Relaxed structures from a DFT study of a vacancy of O next to a vacancy of O in La2O3 (P-3m1); on the O site with 6 La at a mean 2.73 Å and the O site with 4 La at a mean 2.39 Å

They can include metastable forms, forms that only their symmetry keeps from distorting, and reference structures, such as a clean host or a free molecule. Many lattices were held, and may come from another functional. Learned potentials proposed many of the starting structures, and made any amorphous part.

A supercell with the defect (48 La and 70 O atoms, charge +1, net moment 1 μB), relaxed in HSE06:
118
Lattice="0 13.6321 0 11.8057 -6.816 0 0 -6.816 -12.254" pbc="T T T"
O 9.836 -10.228 -12.246
O 3.943 -6.883 -12.228
O 0.073 0.039 -12.229
O 3.922 0.036 -12.233
O 7.829 0.042 -12.233
O 1.995 3.384 -12.225
O 5.885 3.399 -12.222
La 3.939 2.278 -10.869
La 9.854 -7.948 -10.755
La 11.797 -11.351 -10.742
La 5.889 -7.966 -10.727
La 7.877 -4.558 -10.746
La 3.934 -4.545 -10.735
La 1.982 -1.104 -10.726
La 5.897 -1.14 -10.748
La 9.842 -1.134 -10.736
La 0.039 2.269 -10.724
La 7.855 2.269 -10.725
La 1.959 5.676 -10.743
O 7.886 -9.078 -10.092
O 1.967 -5.672 -10.101
O 5.9 -5.689 -10.085
O 9.852 -5.675 -10.107
O 0.013 -2.264 -10.099
O 3.93 -2.275 -10.094
O 7.874 -2.279 -10.11
O 11.802 -2.278 -10.09
O 9.829 1.14 -10.08
O 5.851 1.144 -10.014
O 2.052 1.184 -9.983
O 3.916 4.494 -10.008
O 11.801 -11.35 -8.307
O 5.908 -7.957 -8.28
O 9.87 -7.935 -8.319
O 7.878 -4.556 -8.313
O 3.935 -4.547 -8.293
O 5.908 -1.198 -8.318
O 1.965 -1.134 -8.297
O 9.832 -1.137 -8.304
O -0.001 2.266 -8.3
O 7.868 2.279 -8.281
O 1.916 5.716 -8.312
La 9.846 -5.674 -7.654
La 0.011 -2.269 -7.651
La 7.887 -2.299 -7.657
La 7.931 4.578 -7.685
La 1.952 7.978 -7.653
La 5.912 -5.672 -7.648
La 3.927 -2.273 -7.646
La 11.794 -2.278 -7.643
La 6.012 1.017 -7.647
La 1.921 1.111 -7.595
La 9.85 1.133 -7.646
La 3.886 4.695 -7.645
O 0.047 0.031 -6.162
O 3.913 -0.017 -6.155
O 7.839 0.001 -6.172
O 1.929 3.4 -6.153
O 3.923 6.78 -6.169
O 7.896 -6.811 -6.126
O 1.959 -3.406 -6.126
O 5.917 -3.416 -6.116
O 9.835 -3.407 -6.128
O 11.785 0.003 -6.122
O 9.852 3.417 -6.121
La 9.811 -7.955 -4.602
La 3.937 -4.52 -4.613
La 7.88 -4.521 -4.614
La 11.79 -4.545 -4.602
La 1.951 -1.149 -4.604
La 5.911 -1.135 -4.605
La 9.869 -1.142 -4.595
La 3.879 2.224 -4.593
La 7.931 2.251 -4.557
La 1.973 5.668 -4.609
La 5.909 5.733 -4.559
La 0.012 9.093 -4.617
O 9.833 -5.682 -3.955
O 3.936 -2.261 -3.965
O 7.889 -2.247 -3.954
O 5.911 1.159 -3.976
O 3.961 4.516 -3.98
O 11.786 4.553 -3.959
O 1.984 7.946 -3.981
O 5.904 7.976 -3.959
O 1.933 1.116 -3.94
O 9.861 1.123 -3.94
O 0.009 4.539 -3.946
O 7.846 4.53 -3.945
O 7.871 -4.523 -2.174
O 11.796 -4.545 -2.158
O 1.957 -1.149 -2.163
O 5.91 -1.132 -2.18
O 1.988 5.672 -2.19
O 5.896 5.698 -2.153
O 9.812 5.685 -2.163
O 0.015 9.094 -2.182
O 3.939 9.101 -2.176
O 9.866 -1.131 -2.14
O 3.92 2.241 -2.142
O 7.89 2.261 -2.149
La 9.826 -5.669 -1.512
La 3.933 -2.253 -1.533
La 7.891 -2.252 -1.512
La 1.942 1.122 -1.499
La 5.91 1.132 -1.516
La 9.867 1.146 -1.493
La 0.028 4.533 -1.505
La 3.935 4.515 -1.521
La 7.861 4.536 -1.499
La 11.78 4.546 -1.518
La 1.974 7.946 -1.545
La 5.915 7.97 -1.523
O 7.865 -0.007 -0.001
O 1.966 3.42 -0.023
O 5.897 3.411 -0.018
O 9.853 3.409 -0.027
O 11.804 6.807 0
